Relaxed structures from a DFT study of Ru on Pt's site in free-standing monolayer 1T-PtS2

They can include metastable forms and reference structures, such as a clean host or a free molecule. Learned potentials proposed many of the starting structures, and made any amorphous part.

A slab (Pt24RuS50, charge +2), relaxed in r2SCAN+rVV10:
75
Lattice="17.6178 0 0 -8.8089 15.2574 0 0 0 18" pbc="T T F"
S 1.728 1.008 7.556
S 5.198 0.984 7.63
S 8.801 1.002 7.589
S 12.4 0.991 7.614
S 14.151 4.023 7.615
S 0.004 4.055 7.57
S 3.518 4.072 7.572
S 7.043 4.054 7.586
S 10.603 4.05 7.596
S -1.755 7.121 7.58
S 1.76 7.122 7.582
S 5.282 7.121 7.583
S 8.82 7.131 7.585
S 12.342 7.135 7.59
S -3.535 10.202 7.594
S -0.006 10.175 7.586
S 3.521 10.172 7.581
S 7.042 10.174 7.57
S 10.555 10.265 7.63
S -1.794 13.218 7.594
S 1.764 13.217 7.579
S 5.298 13.227 7.568
S -5.336 13.253 7.619
S 8.799 13.257 7.554
S 16.03 0.917 7.668
Pt 7.023 0.003 8.832
Pt 10.589 -0.001 8.822
Pt 1.761 3.037 8.804
Pt 5.275 3.046 8.828
Pt 8.82 3.044 8.828
Pt 12.369 3.031 8.849
Pt -3.513 6.087 8.823
Pt 0.001 6.096 8.821
Pt 3.524 6.103 8.824
Pt 7.054 6.099 8.821
Pt 10.582 6.097 8.829
Pt -1.77 9.157 8.824
Pt 1.758 9.156 8.826
Pt 5.285 9.154 8.822
Pt 8.808 9.167 8.827
Pt 12.317 9.175 8.832
Pt -0.006 12.212 8.824
Pt 3.53 12.209 8.819
Pt 7.059 12.214 8.801
Pt 3.427 0.003 8.907
Pt -1.701 2.995 8.861
Pt -3.549 12.221 8.853
Pt 10.52 12.289 8.906
Pt 5.364 15.232 8.86
Ru -8.428 15.036 9.043
S 0.07 1.936 10.054
S 7.045 2.04 10.076
S 10.586 2.03 10.074
S 14.143 2.006 10.109
S 3.5 2.062 10.117
S -1.754 5.058 10.063
S 1.763 5.061 10.06
S 5.294 5.076 10.058
S 8.82 5.08 10.066
S 12.344 5.075 10.074
S -3.544 8.132 10.052
S -0.009 8.131 10.064
S 3.527 8.136 10.067
S 7.06 8.135 10.058
S 10.564 8.137 10.075
S -5.325 11.2 10.094
S -1.778 11.198 10.073
S 1.762 11.2 10.064
S 5.307 11.2 10.058
S 8.773 11.196 10.115
S 3.551 14.247 10.062
S 7.167 14.228 10.052
S -3.552 14.269 10.094
S -0.005 14.261 10.052
S -6.913 14.163 10.446

A slab (Pt24RuS50, charge +2, net moment 2 μB), relaxed in r2SCAN+rVV10:
75
Lattice="17.6178 0 0 -8.8089 15.2574 0 0 0 18" pbc="T T F"
S 1.774 1.094 7.58
S -0.005 4.093 7.721
S 3.522 4.092 7.718
S 7.038 4.051 7.745
S 8.813 7.112 7.746
S 7.057 10.179 7.745
S 5.324 13.227 7.745
S 5.203 0.982 7.769
S 8.792 0.992 7.764
S 12.376 0.995 7.766
S 15.988 0.981 7.804
S 10.584 4.043 7.753
S 14.127 4.045 7.76
S -1.749 7.127 7.761
S 1.761 7.138 7.755
S 5.28 7.133 7.758
S 12.345 7.117 7.752
S -3.522 10.189 7.769
S 0.003 10.181 7.765
S 3.531 10.183 7.755
S 10.574 10.19 7.765
S -5.332 13.208 7.758
S -1.787 13.217 7.758
S 1.772 13.221 7.754
S 8.861 13.242 7.751
Pt 1.76 3.07 8.941
Pt 3.385 -0.001 8.998
Pt 7.006 -0.001 8.996
Pt 10.587 -0.001 8.996
Pt 14.174 -0.001 8.998
Pt -1.724 3.043 9.008
Pt 5.264 3.044 8.976
Pt 8.808 3.038 8.994
Pt 12.354 3.037 8.999
Pt -3.511 6.088 8.995
Pt 0.005 6.113 9.005
Pt 3.522 6.106 8.991
Pt 7.048 6.094 8.985
Pt 10.578 6.086 8.986
Pt 8.814 9.143 8.988
Pt 12.331 9.149 9.002
Pt -1.761 9.161 9.007
Pt 1.769 9.169 9.007
Pt 5.298 9.167 8.998
Pt -3.544 12.212 9.017
Pt -0.001 12.218 8.998
Pt 3.544 12.218 8.994
Pt 7.084 12.213 8.987
Ru -8.484 15.255 9.003
Pt 10.569 12.186 9.054
S 0.052 2.014 10.245
S 3.477 2.048 10.237
S 7.022 2.038 10.234
S 10.581 2.034 10.239
S 14.133 2.028 10.249
S -1.752 5.077 10.249
S 1.765 5.067 10.229
S 5.287 5.066 10.223
S 8.812 5.074 10.227
S 12.34 5.073 10.237
S -3.528 8.123 10.234
S 0.004 8.144 10.247
S 3.536 8.139 10.241
S 7.06 8.128 10.231
S 10.57 8.118 10.238
S -1.77 11.205 10.248
S 1.774 11.213 10.24
S 5.317 11.21 10.234
S -3.604 14.273 10.225
S -0.017 14.263 10.228
S 3.566 14.26 10.228
S 7.178 14.273 10.192
S -5.286 11.163 10.275
S 8.803 11.162 10.273
S -7.032 14.159 10.42

A slab (Pt24RuS50, net moment 2 μB), relaxed in r2SCAN+rVV10:
75
Lattice="17.6178 0 0 -8.8089 15.2574 0 0 0 18" pbc="T T F"
S 1.759 1.022 7.71
S 5.269 1.009 7.715
S 8.807 1.014 7.707
S 12.345 1.014 7.713
S 15.896 0.992 7.737
S 0 4.066 7.716
S 3.528 4.073 7.699
S 7.05 4.065 7.702
S 10.578 4.065 7.708
S 14.107 4.057 7.716
S -1.76 7.119 7.709
S 1.761 7.12 7.708
S 5.288 7.118 7.699
S 8.814 7.12 7.703
S 12.335 7.124 7.709
S -3.527 10.18 7.714
S -0.003 10.173 7.711
S 3.522 10.171 7.708
S 7.046 10.163 7.698
S 10.568 10.194 7.717
S -5.295 13.229 7.731
S -1.77 13.222 7.714
S 1.762 13.222 7.709
S 5.285 13.223 7.714
S 8.798 13.228 7.71
Pt 5.285 3.051 8.947
Pt 3.525 6.104 8.949
Pt 7.05 6.101 8.945
Pt 5.285 9.152 8.949
Pt 8.809 9.155 8.948
Pt 3.514 0 8.978
Pt 7.04 0 8.955
Pt 10.576 -0.001 8.952
Pt -1.752 3.041 8.967
Pt 8.812 3.05 8.951
Pt 12.339 3.048 8.956
Pt 1.765 3.056 8.954
Pt -3.519 6.097 8.953
Pt 0.001 6.102 8.957
Pt 10.574 6.102 8.951
Pt -5.29 9.162 8.955
Pt -1.764 9.155 8.955
Pt 1.76 9.155 8.954
Pt -7.054 12.218 8.977
Pt -3.528 12.209 8.967
Pt -0.002 12.207 8.955
Pt 3.523 12.204 8.956
Pt 7.044 12.199 8.952
Pt 5.297 15.254 8.964
Ru -8.744 15.228 9.066
S 0.025 2.045 10.217
S 3.525 2.044 10.205
S 7.047 2.036 10.196
S 10.574 2.034 10.197
S 14.101 2.029 10.206
S -1.76 5.085 10.203
S 1.767 5.093 10.201
S 5.289 5.085 10.189
S 8.812 5.085 10.193
S 12.335 5.083 10.199
S -3.529 8.135 10.194
S -0.002 8.138 10.199
S 3.524 8.137 10.196
S 7.049 8.134 10.189
S 10.569 8.137 10.198
S -5.29 11.189 10.211
S -1.763 11.189 10.203
S 1.759 11.189 10.199
S 5.281 11.18 10.2
S 8.8 11.184 10.204
S -3.522 14.244 10.212
S 0 14.245 10.195
S 3.522 14.238 10.202
S 7.052 14.217 10.2
S -7.009 14.223 10.302

A slab (Pt24RuS50), relaxed in r2SCAN+rVV10:
75
Lattice="17.6178 0 0 -8.8089 15.2574 0 0 0 18" pbc="T T F"
S 15.906 1.157 7.622
S 0.007 4.115 7.728
S 14.063 4.127 7.703
S 12.31 7.138 7.747
S -1.773 7.154 7.748
S -3.544 10.189 7.747
S -5.336 13.232 7.749
S -1.764 13.234 7.745
S 1.641 0.979 7.824
S 5.261 1.003 7.774
S 8.846 0.997 7.776
S 12.454 0.986 7.782
S 3.506 4.046 7.769
S 7.041 4.034 7.777
S 10.577 4.047 7.759
S 1.76 7.134 7.76
S 5.277 7.093 7.763
S 8.796 7.094 7.76
S 7.029 10.13 7.769
S 0.001 10.191 7.752
S 3.529 10.177 7.778
S 10.544 10.17 7.762
S 1.803 13.228 7.753
S 5.351 13.196 7.778
S 8.707 13.181 7.761
Pt -1.773 3.123 8.936
Pt 3.452 0 9.001
Pt 7.045 0 9.001
Pt 10.641 0 9.002
Pt 14.282 0 9.001
Ru 17.327 0 8.998
Pt 1.71 3.037 9.006
Pt 5.262 3.032 9.021
Pt 8.819 3.033 9.015
Pt 12.364 3.049 8.987
Pt -3.537 6.137 8.986
Pt -0.01 6.13 8.995
Pt 3.506 6.087 9.006
Pt 7.037 6.074 9.011
Pt 10.567 6.092 8.997
Pt 5.272 9.12 9.018
Pt 8.799 9.127 9.009
Pt -1.772 9.183 8.993
Pt 1.758 9.166 9.007
Pt 12.315 9.17 8.998
Pt -3.547 12.226 8.982
Pt 0.01 12.225 8.988
Pt 3.555 12.208 9.017
Pt 10.519 12.22 8.996
Pt 7.036 12.134 9.067
S -0.103 2.074 10.239
S 14.16 2.061 10.224
S -1.78 5.126 10.234
S 1.735 5.086 10.241
S 12.338 5.08 10.226
S 10.569 8.123 10.244
S -3.531 8.164 10.241
S -0.013 8.163 10.244
S -5.303 11.212 10.234
S -1.768 11.224 10.226
S 1.768 11.211 10.245
S -7.169 14.279 10.177
S -3.549 14.254 10.228
S 0.037 14.261 10.227
S 3.645 14.271 10.221
S 3.473 2.024 10.253
S 7.044 2.024 10.258
S 10.612 2.029 10.25
S 5.265 5.068 10.256
S 8.81 5.067 10.252
S 3.501 8.12 10.258
S 7.036 8.103 10.257
S 5.254 11.131 10.3
S 8.816 11.143 10.274
S 7.1 14.102 10.378

A slab (Pt24RuS50, charge +1, net moment 3 μB), relaxed in r2SCAN+rVV10:
75
Lattice="17.6178 0 0 -8.8089 15.2574 0 0 0 18" pbc="T T F"
S 1.763 1.013 7.7
S 5.265 1.005 7.742
S 8.807 1.007 7.738
S 12.349 1.008 7.736
S 0.003 4.065 7.731
S 3.521 4.067 7.726
S 7.046 4.066 7.729
S 10.577 4.065 7.73
S 14.11 4.056 7.733
S -1.754 7.118 7.737
S 1.76 7.12 7.737
S 5.279 7.125 7.74
S 8.811 7.123 7.726
S 12.34 7.126 7.734
S -3.521 10.182 7.741
S 0.002 10.171 7.745
S 3.523 10.175 7.738
S 7.046 10.179 7.723
S 10.572 10.196 7.733
S -5.287 13.228 7.744
S -1.769 13.217 7.746
S 1.767 13.217 7.742
S 5.286 13.225 7.731
S 8.815 13.208 7.663
S 15.907 0.98 7.768
Pt 7.037 0 8.983
Pt 10.58 -0.001 8.979
Pt -1.748 3.036 8.982
Pt 1.765 3.047 8.97
Pt 5.285 3.049 8.971
Pt 8.812 3.049 8.974
Pt 12.34 3.047 8.974
Pt -3.517 6.094 8.975
Pt 0.002 6.099 8.983
Pt 3.521 6.095 8.979
Pt 7.049 6.103 8.973
Pt 10.575 6.102 8.971
Pt -5.29 9.164 8.977
Pt -1.762 9.153 8.983
Pt 1.764 9.153 8.986
Pt 5.292 9.164 8.978
Pt 8.811 9.158 8.965
Pt -7.054 12.22 8.987
Pt -3.527 12.208 8.997
Pt 0.001 12.206 8.987
Pt 3.527 12.206 8.988
Pt 7.054 12.21 8.965
Ru -8.706 15.162 9.002
Pt -5.297 15.256 8.997
Pt 5.297 15.252 8.988
S 0.013 1.991 10.211
S 3.522 2.039 10.231
S 7.045 2.039 10.222
S 10.576 2.037 10.22
S 14.101 2.031 10.226
S -1.759 5.074 10.224
S 1.761 5.07 10.223
S 5.29 5.078 10.218
S 8.812 5.085 10.213
S 12.334 5.081 10.217
S -3.533 8.132 10.217
S 0 8.132 10.227
S 3.534 8.134 10.222
S 7.059 8.14 10.215
S 10.565 8.139 10.216
S -5.301 11.193 10.23
S -1.764 11.188 10.233
S 1.766 11.19 10.23
S 5.303 11.2 10.221
S 8.805 11.191 10.223
S -3.532 14.248 10.237
S 0 14.25 10.221
S 3.53 14.243 10.231
S 7.074 14.247 10.231
S -7.013 14.217 10.337

A slab (Pt24RuS50, charge +1, net moment 3 μB), relaxed in r2SCAN+rVV10:
75
Lattice="17.6178 0 0 -8.8089 15.2574 0 0 0 18" pbc="T T F"
S 1.727 0.996 7.75
S 5.263 1.008 7.724
S 8.81 1.01 7.716
S 12.355 1.008 7.727
S -0.001 4.063 7.739
S 3.506 4.056 7.723
S 7.042 4.066 7.712
S 10.576 4.066 7.713
S 14.113 4.054 7.726
S -1.755 7.117 7.722
S 1.757 7.118 7.722
S 5.28 7.124 7.718
S 8.809 7.126 7.713
S 12.339 7.124 7.717
S -3.523 10.179 7.724
S 0.001 10.172 7.728
S 3.524 10.179 7.724
S 7.051 10.193 7.726
S 10.569 10.194 7.726
S -5.29 13.225 7.741
S -1.768 13.219 7.723
S 1.769 13.219 7.724
S 5.292 13.227 7.742
S 8.811 13.258 7.748
S 15.893 0.995 7.757
Pt 7.038 0 8.961
Pt 10.58 0.001 8.963
Pt -1.758 3.049 8.992
Pt 1.758 3.049 8.987
Pt 5.281 3.049 8.957
Pt 12.337 3.049 8.959
Pt 8.809 3.05 8.955
Pt -3.519 6.095 8.963
Pt 0.001 6.104 8.975
Pt 3.52 6.095 8.962
Pt 7.047 6.103 8.956
Pt 10.572 6.103 8.956
Pt -5.289 9.162 8.964
Pt -1.762 9.154 8.968
Pt 1.764 9.154 8.968
Pt 5.291 9.162 8.964
Pt 8.81 9.158 8.959
Pt -7.046 12.208 8.993
Pt -3.522 12.205 8.978
Pt 0.001 12.208 8.968
Pt 3.524 12.206 8.979
Pt 7.049 12.21 8.992
Pt -5.289 15.255 8.991
Pt 5.289 15.256 8.994
Ru -8.803 15.245 9.143
S 3.528 2.037 10.227
S 7.044 2.039 10.202
S 10.573 2.039 10.204
S 14.09 2.038 10.231
S -1.763 5.089 10.223
S 1.765 5.087 10.221
S 5.289 5.08 10.202
S 8.809 5.085 10.198
S 12.33 5.081 10.204
S -3.532 8.132 10.201
S 0.001 8.138 10.214
S 3.533 8.132 10.201
S 7.054 8.136 10.204
S 10.566 8.136 10.204
S -5.284 11.185 10.225
S -1.759 11.188 10.215
S 1.761 11.189 10.214
S 5.287 11.186 10.224
S 8.81 11.183 10.231
S -3.52 14.242 10.223
S 3.52 14.241 10.225
S 0 14.252 10.2
S 0.001 2.045 10.275
S -7.027 14.229 10.288
S 7.034 14.232 10.284

A slab (Pt24RuS50, charge +1, net moment 1 μB), relaxed in r2SCAN+rVV10:
75
Lattice="17.6178 0 0 -8.8089 15.2574 0 0 0 18" pbc="T T F"
S 1.716 1.089 7.587
S -0.004 4.096 7.641
S 3.535 4.101 7.632
S 5.175 0.982 7.705
S 8.785 0.996 7.68
S 12.382 0.994 7.689
S 16.008 0.957 7.744
S 7.038 4.046 7.666
S 10.587 4.038 7.677
S 14.13 4.037 7.681
S -1.756 7.131 7.664
S 1.768 7.143 7.661
S 5.294 7.13 7.66
S 8.819 7.108 7.662
S 12.341 7.111 7.665
S -3.53 10.191 7.682
S -0.002 10.185 7.669
S 3.535 10.183 7.666
S 7.059 10.173 7.668
S 10.572 10.189 7.688
S -5.344 13.218 7.697
S -1.798 13.223 7.672
S 1.768 13.225 7.663
S 5.325 13.227 7.666
S 8.854 13.213 7.659
Pt 6.997 0.001 8.915
Pt 10.583 0 8.909
Pt -1.713 3.031 8.921
Pt 5.261 3.047 8.904
Pt 8.807 3.036 8.916
Pt 12.361 3.032 8.924
Pt 1.762 3.087 8.865
Pt -3.509 6.088 8.905
Pt 0.006 6.12 8.904
Pt 3.53 6.122 8.901
Pt 7.051 6.092 8.902
Pt 10.581 6.083 8.909
Pt 8.814 9.138 8.912
Pt 12.333 9.144 8.917
Pt -1.763 9.163 8.913
Pt 1.767 9.173 8.909
Pt 5.296 9.161 8.909
Pt -3.551 12.213 8.933
Pt -0.007 12.22 8.906
Pt 3.542 12.218 8.903
Pt 7.083 12.211 8.909
Pt 5.367 15.248 8.929
Pt 3.372 0.001 8.952
Pt 10.563 12.183 8.982
Ru -8.473 15.173 9.037
S -1.746 5.08 10.149
S 1.771 5.098 10.142
S 5.286 5.077 10.137
S 8.814 5.071 10.15
S -3.523 8.123 10.147
S 7.056 8.123 10.146
S 1.766 11.214 10.146
S -0.021 14.263 10.137
S 3.554 14.255 10.144
S 7.167 14.255 10.115
S 0.08 2.025 10.15
S 7.023 2.035 10.159
S 10.581 2.029 10.159
S 14.144 2.023 10.172
S 3.473 2.064 10.167
S 12.348 5.072 10.155
S 3.53 8.15 10.153
S 10.575 8.113 10.157
S 0.003 8.15 10.153
S -5.285 11.156 10.195
S -1.772 11.205 10.158
S 5.305 11.202 10.151
S 8.797 11.155 10.192
S -3.604 14.27 10.154
S -7.008 14.116 10.413

A slab (Pt24RuS50, charge +1, net moment 3 μB), relaxed in HSE06:
75
Lattice="17.6268 0 0 -8.8134 15.2653 0 0 0 18" pbc="T T F"
S 1.753 1.014 7.714
S 3.518 4.074 7.75
S 7.046 4.069 7.747
S 8.815 7.129 7.746
S 7.047 10.191 7.75
S 8.819 13.208 7.662
S 5.257 1.003 7.764
S 8.808 1.005 7.761
S 12.357 1.005 7.766
S 15.92 0.974 7.792
S 0.001 4.069 7.758
S 10.584 4.066 7.752
S 14.121 4.059 7.765
S -1.755 7.126 7.773
S 1.759 7.128 7.772
S 5.278 7.135 7.765
S 12.349 7.134 7.763
S -3.521 10.188 7.777
S 0 10.177 7.784
S 3.521 10.182 7.773
S 10.578 10.207 7.758
S -5.291 13.234 7.769
S -1.772 13.22 7.777
S 1.765 13.221 7.776
S 5.287 13.232 7.76
Pt 3.508 -0.001 9.001
Pt 7.037 0.001 8.987
Pt 10.581 0 8.987
Pt -1.747 3.031 8.988
Pt 1.763 3.047 8.971
Pt 12.346 3.049 8.981
Pt 5.285 3.053 8.971
Pt 8.814 3.052 8.973
Pt -3.521 6.099 8.986
Pt 0.001 6.101 8.995
Pt 3.523 6.103 8.988
Pt 7.051 6.107 8.972
Pt 10.579 6.106 8.973
Pt -5.294 9.169 8.987
Pt -1.764 9.158 9.001
Pt 1.764 9.16 9.003
Pt 5.294 9.169 8.988
Pt 8.814 9.164 8.968
Pt -7.059 12.227 8.991
Pt -3.531 12.215 9.007
Pt -0.002 12.214 9.002
Pt 3.528 12.215 9
Pt 7.058 12.22 8.971
Ru -8.696 15.14 8.987
Pt 5.303 15.261 8.997
S 0.016 1.978 10.19
S 3.522 2.041 10.211
S 7.046 2.042 10.2
S 10.577 2.04 10.202
S 14.109 2.032 10.213
S -1.762 5.07 10.21
S 1.764 5.066 10.208
S 5.295 5.081 10.197
S 8.815 5.088 10.191
S 12.336 5.084 10.201
S -3.539 8.138 10.21
S -0.001 8.134 10.224
S 3.538 8.139 10.214
S 7.064 8.143 10.197
S 10.567 8.143 10.198
S -5.313 11.205 10.219
S -1.769 11.198 10.229
S 1.767 11.2 10.226
S 5.314 11.212 10.209
S 8.809 11.196 10.208
S -3.543 14.262 10.222
S -0.006 14.263 10.209
S 3.531 14.256 10.219
S 7.083 14.261 10.223
S -7.021 14.224 10.338

A slab (Pt24RuS50, charge +1, net moment 1 μB), relaxed in HSE06:
75
Lattice="17.6268 0 0 -8.8134 15.2653 0 0 0 18" pbc="T T F"
S 1.707 1.095 7.592
S 3.536 4.106 7.646
S 5.165 0.978 7.722
S 8.786 0.991 7.699
S 12.392 0.99 7.709
S 7.039 4.046 7.679
S 10.593 4.037 7.69
S 14.142 4.037 7.696
S -0.002 4.101 7.656
S -1.755 7.138 7.683
S 5.296 7.137 7.677
S 8.823 7.111 7.673
S 12.348 7.117 7.678
S 1.769 7.15 7.682
S -3.531 10.198 7.702
S -0.001 10.193 7.693
S 3.537 10.19 7.689
S 7.062 10.181 7.685
S 10.576 10.2 7.703
S -5.349 13.225 7.717
S -1.8 13.229 7.695
S 1.769 13.23 7.686
S 5.332 13.233 7.688
S 8.859 13.225 7.673
S 16.036 0.949 7.768
Pt 3.366 0.002 8.949
Pt 6.996 0.001 8.914
Pt 10.589 -0.001 8.908
Pt -1.71 3.032 8.916
Pt 5.262 3.049 8.898
Pt 8.811 3.037 8.909
Pt 12.369 3.032 8.919
Pt 1.763 3.094 8.859
Pt -3.511 6.092 8.899
Pt 0.006 6.124 8.901
Pt 3.533 6.126 8.897
Pt 7.055 6.095 8.894
Pt 10.586 6.085 8.899
Pt 8.818 9.142 8.905
Pt 12.338 9.149 8.912
Pt -1.765 9.169 8.913
Pt 1.768 9.179 8.912
Pt 5.3 9.167 8.908
Pt -3.555 12.22 8.933
Pt -0.008 12.227 8.909
Pt 3.546 12.226 8.905
Pt 7.088 12.216 8.909
Pt 5.378 15.255 8.927
Pt 10.566 12.186 8.978
Ru -8.464 15.179 9.034
S 0.085 2.028 10.127
S 7.024 2.038 10.133
S 10.587 2.032 10.132
S 14.155 2.026 10.146
S 3.472 2.066 10.14
S -1.748 5.082 10.122
S 1.772 5.098 10.116
S 5.291 5.079 10.11
S 8.818 5.074 10.119
S 12.354 5.074 10.125
S -3.528 8.127 10.123
S 7.062 8.126 10.12
S 10.58 8.116 10.127
S 0.002 8.155 10.133
S 3.534 8.153 10.132
S -1.776 11.212 10.139
S 1.768 11.222 10.127
S 5.313 11.209 10.13
S -3.619 14.28 10.134
S -0.025 14.275 10.117
S 3.56 14.266 10.121
S 7.179 14.262 10.105
S -5.292 11.162 10.173
S 8.803 11.157 10.168
S -7.025 14.122 10.408

A slab (Pt24RuS50, charge +1, net moment 1 μB), relaxed in HSE06:
75
Lattice="17.6268 0 0 -8.8134 15.2653 0 0 0 18" pbc="T T F"
S 7.022 10.154 7.644
S 8.715 13.242 7.593
S 1.786 0.984 7.672
S 5.264 1.008 7.7
S 8.821 1.016 7.675
S 12.386 1.002 7.694
S 0.015 4.033 7.686
S 14.149 4.04 7.706
S 3.524 4.062 7.681
S 7.063 4.072 7.669
S 10.611 4.076 7.687
S -1.764 7.121 7.681
S 1.754 7.111 7.684
S 5.277 7.114 7.672
S 8.826 7.149 7.675
S 12.344 7.164 7.695
S -3.548 10.214 7.691
S -0.018 10.174 7.689
S 3.503 10.162 7.678
S 10.545 10.307 7.72
S -1.788 13.227 7.699
S 1.751 13.22 7.68
S 5.258 13.22 7.655
S -5.319 13.288 7.716
S 16.007 0.906 7.767
Pt 7.056 0.008 8.909
Pt -1.712 2.983 8.926
Pt 1.775 3.021 8.907
Pt 12.369 3.04 8.916
Pt 5.302 3.061 8.901
Pt 8.833 3.058 8.895
Pt -3.522 6.098 8.904
Pt -0.005 6.084 8.901
Pt 3.521 6.095 8.904
Pt 7.059 6.111 8.889
Pt 10.586 6.119 8.905
Pt 1.745 9.148 8.907
Pt 5.271 9.146 8.894
Pt -1.783 9.161 8.904
Pt 8.8 9.187 8.895
Pt 12.307 9.209 8.911
Pt -3.55 12.238 8.93
Pt -0.013 12.212 8.91
Pt 3.509 12.201 8.899
Pt 7.012 12.194 8.858
Pt 10.492 12.352 8.949
Pt 5.33 15.233 8.916
Pt 1.779 15.263 8.896
Pt 3.539 0.025 8.976
Ru -8.567 15.007 9.034
S 0.048 1.921 10.104
S 7.072 2.048 10.124
S 10.592 2.033 10.122
S 14.133 1.997 10.145
S -1.765 5.053 10.118
S 1.759 5.064 10.126
S 5.304 5.09 10.115
S 8.825 5.095 10.115
S 12.343 5.085 10.128
S -0.025 8.126 10.122
S 3.515 8.131 10.127
S 7.057 8.146 10.106
S -3.565 8.153 10.112
S 10.557 8.166 10.129
S -1.788 11.2 10.135
S 1.748 11.189 10.129
S 5.28 11.183 10.115
S 8.757 11.227 10.139
S -5.366 11.262 10.132
S 3.535 14.241 10.12
S 7.096 14.18 10.127
S 0.008 14.26 10.12
S 3.55 2.068 10.166
S -3.502 14.27 10.171
S -6.932 14.292 10.407

A slab (Pt24RuS50, net moment 2 μB), relaxed in HSE06:
75
Lattice="17.6268 0 0 -8.8134 15.2653 0 0 0 18" pbc="T T F"
S 1.764 1.033 7.743
S 8.814 1.012 7.747
S 12.351 1.013 7.747
S 15.884 1.005 7.739
S 3.531 4.076 7.74
S 7.055 4.067 7.74
S 10.583 4.068 7.743
S 14.114 4.062 7.748
S -1.76 7.124 7.75
S 5.291 7.122 7.74
S 8.819 7.123 7.741
S 12.344 7.128 7.748
S 7.048 10.168 7.739
S 1.763 13.228 7.749
S 8.797 13.224 7.737
S 5.277 1.011 7.751
S 0.004 4.071 7.752
S 1.762 7.125 7.751
S -3.527 10.184 7.753
S -0.002 10.178 7.753
S 3.524 10.176 7.751
S 10.575 10.194 7.752
S -5.294 13.235 7.762
S -1.768 13.228 7.753
S 5.288 13.226 7.751
Pt 3.52 0.002 8.986
Pt 7.046 0 8.973
Pt 10.584 -0.001 8.97
Pt -1.753 3.044 8.975
Pt 12.346 3.049 8.968
Pt 1.769 3.06 8.973
Pt 5.29 3.054 8.966
Pt 8.817 3.051 8.967
Pt -3.52 6.1 8.971
Pt 0.002 6.106 8.977
Pt 3.528 6.107 8.969
Pt 7.054 6.104 8.963
Pt 10.58 6.105 8.968
Pt -5.291 9.166 8.973
Pt -1.764 9.16 8.975
Pt 1.762 9.159 8.976
Pt 5.288 9.156 8.969
Pt 8.814 9.159 8.966
Pt -7.057 12.221 8.985
Pt -3.529 12.215 8.982
Pt -0.001 12.213 8.975
Pt 3.526 12.21 8.976
Pt 7.047 12.203 8.971
Ru -8.786 15.249 9.016
Pt 5.299 15.262 8.973
S 0.024 2.048 10.215
S 3.529 2.043 10.198
S 7.053 2.037 10.193
S 10.582 2.035 10.192
S 14.109 2.031 10.195
S -1.76 5.081 10.197
S 1.769 5.096 10.201
S 5.293 5.088 10.188
S 8.818 5.087 10.189
S 12.342 5.084 10.193
S -3.53 8.138 10.194
S -0.002 8.142 10.2
S 3.526 8.141 10.198
S 7.054 8.138 10.188
S 10.575 8.14 10.194
S -5.295 11.198 10.204
S -1.764 11.195 10.202
S 1.761 11.195 10.2
S 5.284 11.185 10.201
S 8.808 11.19 10.197
S 3.532 14.248 10.197
S 7.051 14.221 10.208
S -3.527 14.252 10.206
S 0.002 14.252 10.194
S -7.034 14.243 10.263

A slab (Pt24RuS50, charge -1, net moment 1 μB), relaxed in r2SCAN+rVV10:
75
Lattice="17.6178 0 0 -8.8089 15.2574 0 0 0 18" pbc="T T F"
S -1.766 7.118 7.748
S 1.766 7.118 7.748
S -3.528 10.169 7.748
S 0 10.172 7.742
S 3.529 10.17 7.748
S -1.762 13.229 7.748
S 1.762 13.229 7.748
S 1.774 1.025 7.764
S 5.298 1.027 7.752
S 8.809 1.026 7.755
S 12.321 1.027 7.752
S 15.844 1.025 7.764
S 0 4.068 7.757
S 3.538 4.075 7.752
S 7.051 4.071 7.764
S 10.567 4.071 7.764
S 14.08 4.075 7.752
S 5.293 7.116 7.756
S 8.809 7.116 7.764
S 12.326 7.116 7.755
S 7.049 10.156 7.753
S 10.569 10.156 7.752
S -5.286 13.224 7.757
S 5.286 13.224 7.757
S 8.809 13.209 7.764
Ru 0 0 8.994
Pt 3.524 0 8.999
Pt 7.048 0 9
Pt 10.57 0 9
Pt 14.094 0 8.999
Pt -1.762 3.052 8.999
Pt 1.762 3.052 8.999
Pt 5.286 3.052 9.004
Pt 8.809 3.052 9.009
Pt 12.333 3.052 9.005
Pt -3.524 6.104 9
Pt 0 6.104 8.995
Pt 3.524 6.104 9
Pt 7.047 6.103 9.01
Pt 10.571 6.103 9.01
Pt -5.285 9.154 9
Pt -1.761 9.155 8.99
Pt 1.762 9.155 8.991
Pt 5.285 9.154 9
Pt 8.809 9.154 9.005
Pt -7.047 12.205 8.999
Pt -3.523 12.206 8.995
Pt 0 12.206 8.99
Pt 3.524 12.206 8.995
Pt 7.047 12.205 9
S 0 2.046 10.232
S 3.523 2.034 10.241
S 14.096 2.034 10.242
S -1.759 5.101 10.248
S 1.76 5.101 10.248
S -3.516 8.142 10.245
S 0 8.142 10.236
S 3.516 8.142 10.245
S -5.271 11.183 10.247
S -1.758 11.187 10.236
S 1.758 11.187 10.236
S 5.271 11.183 10.248
S 8.809 11.19 10.242
S -7.037 14.235 10.232
S -3.511 14.231 10.247
S 0 14.232 10.244
S 3.512 14.231 10.248
S 7.037 14.235 10.233
S 7.047 2.029 10.251
S 10.571 2.029 10.252
S 5.281 5.088 10.252
S 8.809 5.086 10.258
S 12.338 5.088 10.252
S 7.043 8.14 10.252
S 10.575 8.14 10.252
